Relaxed structures: R-3c Ti2O3(11-20) on P4mm PbTiO3(100)

2 cells of Ti2O3(11-20) on 5 of PbTiO3(100), with [1-10-1] along [011]; the film is strained by +4.6% and −4.9% in the plane and −0.4% along its normal. The learned potential PET-MAD placed the film on the substrate, for up to three pairs of terminations. DFT then relaxed up to 6 Å on each side of the interface, with the rest of the substrate held and the rest of the film rigid, and the same atoms of each slab alone.

The interface (135 O, 25 Pb and 65 Ti atoms), relaxed in r2SCAN+rVV10:
225
Lattice="3.8953 4.1329 0 -11.686 8.2659 0 0 0 44.8" pbc="T T F"
O -1.95 2.581 6.931
O 1.945 2.581 6.931
Pb -3.886 3.959 6.943
Pb 0.01 3.959 6.943
O -5.845 6.714 6.931
O -1.95 6.714 6.931
Pb -7.781 8.092 6.943
Pb -3.886 8.092 6.943
O -5.845 10.847 6.931
Pb -7.781 12.225 6.943
Ti -1.944 2.214 8.779
Ti 1.951 2.214 8.779
O -0.002 2.579 8.811
O -5.849 4.572 8.792
O -1.954 4.572 8.792
O 1.941 4.572 8.792
Ti -5.839 6.347 8.779
Ti -1.944 6.347 8.779
O -7.793 6.712 8.811
O -3.898 6.712 8.811
O -0.002 6.712 8.811
O -9.745 8.704 8.792
O -5.849 8.704 8.792
Ti -5.839 10.479 8.779
O -7.793 10.844 8.811
O -1.951 2.558 10.783
O 1.944 2.558 10.783
Pb -3.887 4.118 10.807
Pb 0.008 4.118 10.807
O -5.847 6.691 10.783
O -1.951 6.691 10.783
Pb -7.783 8.251 10.807
Pb -3.888 8.251 10.807
O -5.847 10.824 10.783
Pb -7.783 12.384 10.807
Ti -1.948 2.231 12.717
Ti 1.948 2.231 12.717
O 0 2.543 12.717
O -5.843 4.576 12.717
O -1.948 4.576 12.717
O 1.948 4.576 12.717
Ti -5.843 6.364 12.717
Ti -1.948 6.364 12.717
O -7.791 6.676 12.717
O -3.895 6.676 12.717
O 0 6.676 12.717
O -9.738 8.709 12.717
O -5.843 8.709 12.717
Ti -5.843 10.496 12.717
O -7.791 10.808 12.717
Pb 0 0.016 14.665
O -1.948 2.542 14.665
O 1.948 2.542 14.665
Pb -3.895 4.149 14.665
Pb 0 4.149 14.665
O -5.843 6.676 14.665
O -1.948 6.676 14.665
Pb -7.791 8.282 14.665
Pb -3.895 8.282 14.665
O -5.843 10.808 14.665
Ti -1.948 2.231 16.612
Ti 1.948 2.231 16.612
O 0 2.543 16.612
O -5.843 4.576 16.612
O -1.948 4.576 16.612
O 1.948 4.576 16.612
Ti -5.843 6.364 16.612
Ti -1.948 6.364 16.612
O -7.791 6.676 16.612
O -3.895 6.676 16.612
O 0 6.676 16.612
O -9.738 8.709 16.612
O -5.843 8.709 16.612
Ti -5.843 10.496 16.612
O -7.791 10.808 16.612
Pb 0 0.016 18.56
O -1.948 2.542 18.56
O 1.948 2.542 18.56
Pb -3.895 4.149 18.56
Pb 0 4.149 18.56
O -5.843 6.676 18.56
O -1.948 6.676 18.56
Pb -7.791 8.282 18.56
Pb -3.895 8.282 18.56
O -5.843 10.808 18.56
O 0.033 6.699 20.409
Ti 1.874 2.135 20.482
O -5.861 4.645 20.534
Ti -5.807 6.445 20.471
Ti -1.864 6.391 20.523
O -3.877 6.682 20.511
O -9.839 8.611 20.527
O -5.919 8.723 20.464
Ti -5.825 10.531 20.479
O -7.827 10.766 20.534
Ti -1.941 2.308 20.56
O 0.017 2.528 20.624
O -1.819 4.564 20.584
O -7.83 6.673 20.554
O 2.049 4.612 20.657
Pb 3.683 3.979 22.331
Pb -3.683 8.423 22.331
Pb -3.818 4.462 22.362
O -1.823 6.733 22.379
O -5.867 6.851 22.41
Pb -7.573 8.471 22.387
Pb 0.02 4.451 22.508
O -9.576 10.487 22.517
O -2.351 2.544 22.586
O -5.983 10.556 22.618
O -5.751 4.675 23.835
O -0.215 2.311 23.938
O -1.668 4.827 24.077
Ti 1.444 1.709 24.202
Ti -5.693 6.445 24.282
O -3.785 6.699 24.428
Ti -2.022 2.964 24.469
Ti -1.801 6.825 24.49
Ti -5.592 10.414 24.48
O -6.059 8.525 24.55
O -7.676 6.229 24.767
O -9.58 8.25 24.792
O -3.83 3.493 25.043
O 2.334 2.868 25.149
O 1.248 5.424 25.408
O -6.832 10.352 26.069
O -0.975 3.278 26.164
O -5.65 6.696 26.235
O -2.343 8.252 26.18
O 0.039 0.617 26.276
O -1.577 6.027 26.33
Ti -3.566 6.742 26.459
Ti -6.011 8.633 26.572
Ti -0.099 4.842 26.737
Ti -7.327 5.628 26.702
Ti -10.073 7.989 26.799
Ti -1.427 1.581 26.939
Ti -4.462 3.576 26.928
Ti -8.625 11.201 26.868
O -8.588 6.895 27.567
O 1.558 4.008 27.679
O -4.369 8.28 27.666
O -3.109 2.423 27.762
O -3.731 5.28 27.804
O -9.386 9.578 27.847
O -6.838 8.723 28.503
O -7.384 11.565 28.457
O -0.406 1.995 28.648
O -1.062 4.563 28.597
O -6.286 6.079 28.645
O -1.667 7.423 28.624
Ti -2.361 5.796 29.344
Ti -7.831 7.025 29.338
Ti -2.037 2.87 29.422
Ti 0.573 3.702 29.396
Ti -4.961 4.929 29.397
Ti -5.281 7.88 29.418
Ti -10.693 9.094 29.38
Ti -8.12 9.934 29.38
O 1.925 2.534 30.228
O -3.295 4.122 30.245
O -3.982 6.661 30.223
O -9.102 8.237 30.239
O -4.614 9.535 30.343
O 1.231 5.35 30.357
O -0.7 3.306 30.959
O -6.561 7.439 30.952
O -0.049 0.455 31.107
O -5.916 4.575 31.132
O -1.36 6.145 31.099
O -7.176 10.301 31.12
Ti -1.374 1.678 31.885
Ti -0.037 4.932 31.89
Ti -7.217 5.811 31.885
Ti -5.88 9.065 31.89
Ti -4.295 3.741 31.977
Ti -2.956 6.994 31.983
Ti -10.138 7.874 31.977
Ti -8.799 11.127 31.983
O -2.985 2.506 32.756
O 1.579 4.099 32.756
O -8.828 6.639 32.756
O -4.264 8.232 32.756
O -3.629 5.37 32.878
O -9.472 9.503 32.878
O -1.675 7.44 33.529
O -7.518 11.573 33.529
O -0.35 2.012 33.585
O -1.056 4.595 33.596
O -6.193 6.145 33.585
O -6.899 8.728 33.596
Ti -4.907 4.937 34.434
Ti -2.345 5.805 34.428
Ti -10.75 9.07 34.434
Ti -8.188 9.938 34.428
Ti -1.932 2.907 34.463
Ti 0.528 3.688 34.456
Ti -7.775 7.04 34.463
Ti -5.315 7.821 34.456
O 1.905 2.518 35.304
O -3.307 4.088 35.301
O 1.24 5.369 35.312
O -3.938 6.65 35.304
O -9.15 8.221 35.301
O -4.603 9.502 35.312
O -0.701 3.306 36.095
O -6.544 7.439 36.095
O -0.037 0.429 36.247
O -5.88 4.562 36.247
O -1.367 6.171 36.255
O -7.21 10.304 36.255
Ti -1.451 1.641 36.793
Ti 0.052 4.963 36.8
Ti -7.294 5.774 36.793
Ti -5.791 9.095 36.8
Ti -4.142 3.83 37.05
Ti -9.985 7.963 37.05
Ti -3.106 6.901 37.056
Ti -8.949 11.034 37.056
O -3.023 2.492 37.698
O 1.625 4.115 37.7
O -8.867 6.625 37.698
O -4.218 8.248 37.7
O -3.634 5.369 37.912
O -9.477 9.502 37.912

The strained slab of R-3c Ti2O3(11-20) alone (60 O and 40 Ti atoms), relaxed in r2SCAN+rVV10:
100
Lattice="3.8953 4.1329 0 -11.686 8.2659 0 0 0 25.6" pbc="T T F"
O -0.694 3.311 6.821
O -6.537 7.444 6.821
O -0.126 0.42 6.956
O -5.969 4.553 6.956
O -1.266 6.202 6.956
O -7.109 10.335 6.956
Ti -1.25 1.753 7.613
Ti -0.14 4.87 7.613
Ti -7.093 5.886 7.613
Ti -5.983 9.003 7.613
Ti -4.394 3.725 7.866
Ti -2.84 7.03 7.864
Ti -10.238 7.858 7.866
Ti -8.682 11.163 7.865
O -2.983 2.541 8.502
O 1.593 4.081 8.505
O -8.826 6.674 8.502
O -4.25 8.214 8.505
O -3.618 5.378 8.69
O -9.46 9.511 8.69
O -0.384 2.024 9.396
O -1.007 4.6 9.396
O -6.227 6.157 9.396
O -1.67 7.444 9.39
O -6.85 8.733 9.396
O -7.513 11.576 9.39
Ti -1.982 2.863 10.222
Ti 0.592 3.762 10.223
Ti -7.825 6.996 10.222
Ti -5.251 7.894 10.222
Ti -4.884 5.011 10.286
Ti -2.352 5.745 10.286
Ti -10.727 9.144 10.286
Ti -8.195 9.878 10.286
O 1.907 2.555 11.096
O -3.299 4.067 11.095
O -3.936 6.688 11.096
O -9.142 8.2 11.095
O 1.25 5.378 11.203
O -4.593 9.511 11.203
O -0.696 3.312 11.798
O -6.539 7.445 11.798
O -0.047 0.461 11.989
O -5.89 4.594 11.989
O -1.344 6.16 11.99
O -7.187 10.293 11.99
Ti -1.365 1.685 12.752
Ti -4.286 3.749 12.844
Ti -0.027 4.939 12.757
Ti -7.208 5.818 12.752
Ti -2.947 7.002 12.85
Ti -10.129 7.882 12.844
Ti -5.87 9.072 12.757
Ti -8.79 11.135 12.85
O -2.975 2.513 13.623
O 1.588 4.107 13.623
O -8.818 6.646 13.623
O -4.255 8.24 13.623
O -3.619 5.378 13.745
O -9.463 9.51 13.745
O -1.666 7.448 14.396
O -7.509 11.581 14.396
O -0.341 2.02 14.452
O -1.046 4.603 14.463
O -6.184 6.153 14.452
O -6.889 8.736 14.463
Ti -1.923 2.915 15.33
Ti 0.537 3.696 15.323
Ti -4.897 4.945 15.301
Ti -2.336 5.813 15.294
Ti -7.766 7.048 15.33
Ti -5.306 7.828 15.323
Ti -10.741 9.078 15.301
Ti -8.179 9.946 15.294
O 1.914 2.525 16.171
O -3.298 4.096 16.168
O 1.249 5.377 16.179
O -3.928 6.658 16.171
O -9.141 8.228 16.168
O -4.594 9.509 16.179
O -0.692 3.314 16.961
O -6.535 7.447 16.961
O -0.028 0.437 17.114
O -5.871 4.569 17.114
O -1.358 6.179 17.122
O -7.201 10.312 17.122
Ti -1.442 1.648 17.66
Ti 0.061 4.97 17.667
Ti -7.285 5.781 17.66
Ti -5.782 9.103 17.667
Ti -4.133 3.838 17.917
Ti -3.096 6.909 17.922
Ti -9.976 7.971 17.917
Ti -8.94 11.041 17.922
O -3.014 2.5 18.565
O 1.634 4.123 18.567
O -8.857 6.633 18.565
O -4.209 8.255 18.567
O -3.624 5.377 18.779
O -9.467 9.51 18.779

The interface (135 O, 25 Pb and 65 Ti atoms), relaxed in r2SCAN+rVV10:
225
Lattice="3.8953 4.1329 0 -11.686 8.2659 0 0 0 46.08" pbc="T T F"
O 0.003 2.51 7.133
O -7.788 6.643 7.133
O -3.892 6.643 7.133
O 0.003 6.643 7.133
O -7.788 10.776 7.133
O -5.842 4.601 7.243
O -1.947 4.601 7.243
O 1.948 4.601 7.243
O -9.738 8.734 7.243
O -5.842 8.734 7.243
Ti -1.95 2.236 7.322
Ti 1.945 2.236 7.322
Ti -5.845 6.369 7.322
Ti -1.95 6.369 7.322
Ti -5.845 10.502 7.322
Pb 0 0.076 8.986
Pb -3.896 4.209 8.986
Pb 0 4.209 8.986
Pb -7.791 8.342 8.986
Pb -3.896 8.342 8.986
O -1.948 2.512 9.131
O 1.948 2.512 9.131
O -5.843 6.645 9.131
O -1.948 6.645 9.131
O -5.843 10.778 9.131
Ti -1.954 2.227 11.117
Ti 1.941 2.227 11.117
O 0.001 2.549 11.094
O -5.845 4.594 11.097
O -1.949 4.594 11.097
O 1.946 4.594 11.097
Ti -5.849 6.36 11.117
Ti -1.954 6.36 11.117
O -7.79 6.682 11.094
O -3.894 6.682 11.094
O 0.001 6.682 11.094
O -9.74 8.727 11.097
O -5.844 8.727 11.097
Ti -5.849 10.492 11.117
O -7.79 10.815 11.094
Pb 0 0.016 13.03
O -1.948 2.542 13.03
O 1.948 2.542 13.03
Pb -3.895 4.149 13.03
Pb 0 4.149 13.03
O -5.843 6.676 13.03
O -1.948 6.676 13.03
Pb -7.791 8.282 13.03
Pb -3.895 8.282 13.03
O -5.843 10.808 13.03
Ti -1.948 2.231 14.978
Ti 1.948 2.231 14.978
O 0 2.543 14.978
O -5.843 4.576 14.978
O -1.948 4.576 14.978
O 1.948 4.576 14.978
Ti -5.843 6.364 14.978
Ti -1.948 6.364 14.978
O -7.791 6.676 14.978
O -3.895 6.676 14.978
O 0 6.676 14.978
O -9.738 8.709 14.978
O -5.843 8.709 14.978
Ti -5.843 10.496 14.978
O -7.791 10.808 14.978
Pb 0 0.016 16.926
O -1.948 2.542 16.926
O 1.948 2.542 16.926
Pb -3.895 4.149 16.926
Pb 0 4.149 16.926
O -5.843 6.676 16.926
O -1.948 6.676 16.926
Pb -7.791 8.282 16.926
Pb -3.895 8.282 16.926
O -5.843 10.808 16.926
Ti -1.948 2.231 18.873
Ti 1.948 2.231 18.873
O 0 2.543 18.873
O -5.843 4.576 18.873
O -1.948 4.576 18.873
O 1.948 4.576 18.873
Ti -5.843 6.364 18.873
Ti -1.948 6.364 18.873
O -7.791 6.676 18.873
O -3.895 6.676 18.873
O 0 6.676 18.873
O -9.738 8.709 18.873
O -5.843 8.709 18.873
Ti -5.843 10.496 18.873
O -7.791 10.808 18.873
O -1.957 2.543 20.807
O 1.919 2.531 20.81
Pb -3.891 4.141 20.759
Pb 0.028 4.109 20.78
O -5.84 6.688 20.81
O -1.934 6.702 20.795
Pb -7.792 8.27 20.773
Pb -3.91 8.284 20.778
O -5.845 10.826 20.802
Pb -7.775 12.367 20.795
O -3.863 6.696 22.748
O 0.004 6.766 22.734
O -5.867 8.727 22.749
O -7.827 10.82 22.726
Ti -1.962 2.207 22.777
Ti 1.941 2.185 22.821
O -0.024 2.505 22.788
O -5.867 4.589 22.838
O -1.876 4.554 22.772
O 1.862 4.562 22.789
Ti -1.921 6.334 22.755
Ti -5.83 6.381 22.811
O -7.795 6.667 22.8
O -9.751 8.654 22.818
Ti -5.804 10.537 22.856
Pb -7.533 8.391 24.548
Pb -3.888 3.978 24.643
Pb -0.065 3.988 24.611
O -1.879 6.664 24.614
O -5.774 6.809 24.631
Pb -3.726 8.127 24.598
Pb -7.834 12.265 24.621
O -2.018 2.602 24.664
O 1.946 2.565 24.673
O -6.066 10.663 24.719
O -1.612 4.514 27.107
O -7.345 8.625 27.188
O -0.953 1.623 27.262
O -6.856 5.746 27.274
O -2.186 7.416 27.283
O -7.978 11.541 27.257
Ti -2.175 2.916 27.814
Ti -1.038 6.084 27.861
Ti -6.803 10.237 27.904
Ti -7.952 7.064 27.972
Ti -5.274 4.939 28.145
Ti 0.596 0.821 28.175
Ti 2.137 4.098 28.151
Ti -3.738 8.23 28.19
O 0.702 5.287 28.734
O -3.867 3.742 28.777
O -9.691 7.884 28.782
O -5.11 9.441 28.823
O 1.354 2.466 28.988
O -4.499 6.577 28.99
O -1.279 3.213 29.643
O 3.295 4.52 29.678
O -1.884 5.807 29.668
O -7.093 7.362 29.721
O -2.532 8.65 29.686
O -7.719 9.948 29.674
Ti -2.855 4.05 30.483
Ti -0.288 4.961 30.486
Ti -8.703 8.222 30.516
Ti -6.132 9.109 30.525
Ti 0.067 2.1 30.563
Ti 2.621 2.825 30.571
Ti -5.751 6.204 30.582
Ti -3.214 6.943 30.572
O 1.032 3.772 31.373
O -4.163 5.263 31.378
O -4.809 7.889 31.38
O -10.027 9.418 31.377
O 0.375 6.579 31.479
O -5.47 10.726 31.487
O -1.57 4.515 32.06
O -7.418 8.656 32.089
O -0.923 1.671 32.27
O -6.767 5.798 32.273
O -2.218 7.368 32.273
O -8.062 11.502 32.272
Ti -2.24 2.893 33.032
Ti -0.903 6.147 33.037
Ti -8.083 7.026 33.032
Ti -6.746 10.28 33.037
Ti 0.682 0.824 33.124
Ti 2.021 4.076 33.13
Ti -5.161 4.957 33.124
Ti -3.822 8.209 33.13
O -3.851 3.721 33.904
O 0.713 5.315 33.903
O -9.694 7.854 33.904
O -5.13 9.447 33.903
O 1.348 2.452 34.026
O -4.495 6.585 34.026
O -1.217 3.227 34.733
O 3.301 4.522 34.677
O -1.922 5.81 34.744
O -7.06 7.36 34.733
O -2.542 8.655 34.677
O -7.765 9.943 34.744
Ti 0.07 2.019 35.582
Ti 2.632 2.887 35.575
Ti -2.799 4.123 35.61
Ti -0.338 4.903 35.604
Ti -5.773 6.152 35.582
Ti -3.211 7.02 35.575
Ti -8.642 8.255 35.61
Ti -6.181 9.036 35.604
O -4.174 5.303 36.449
O -10.017 9.436 36.449
O 1.039 3.733 36.452
O 0.373 6.584 36.459
O -4.804 7.866 36.452
O -5.47 10.717 36.459
O -1.567 4.521 37.242
O -7.41 8.654 37.242
O -0.904 1.644 37.394
O -6.747 5.777 37.394
O -2.234 7.386 37.402
O -8.076 11.519 37.402
Ti -2.317 2.856 37.94
Ti -0.814 6.178 37.947
Ti -8.16 6.989 37.94
Ti -6.657 10.311 37.947
Ti 0.835 0.912 38.197
Ti 1.871 3.983 38.203
Ti -5.008 5.045 38.197
Ti -3.972 8.116 38.203
O -3.89 3.707 38.845
O 0.758 5.33 38.847
O -9.733 7.84 38.845
O -5.085 9.463 38.847
O 1.343 2.451 39.06
O -4.5 6.584 39.06
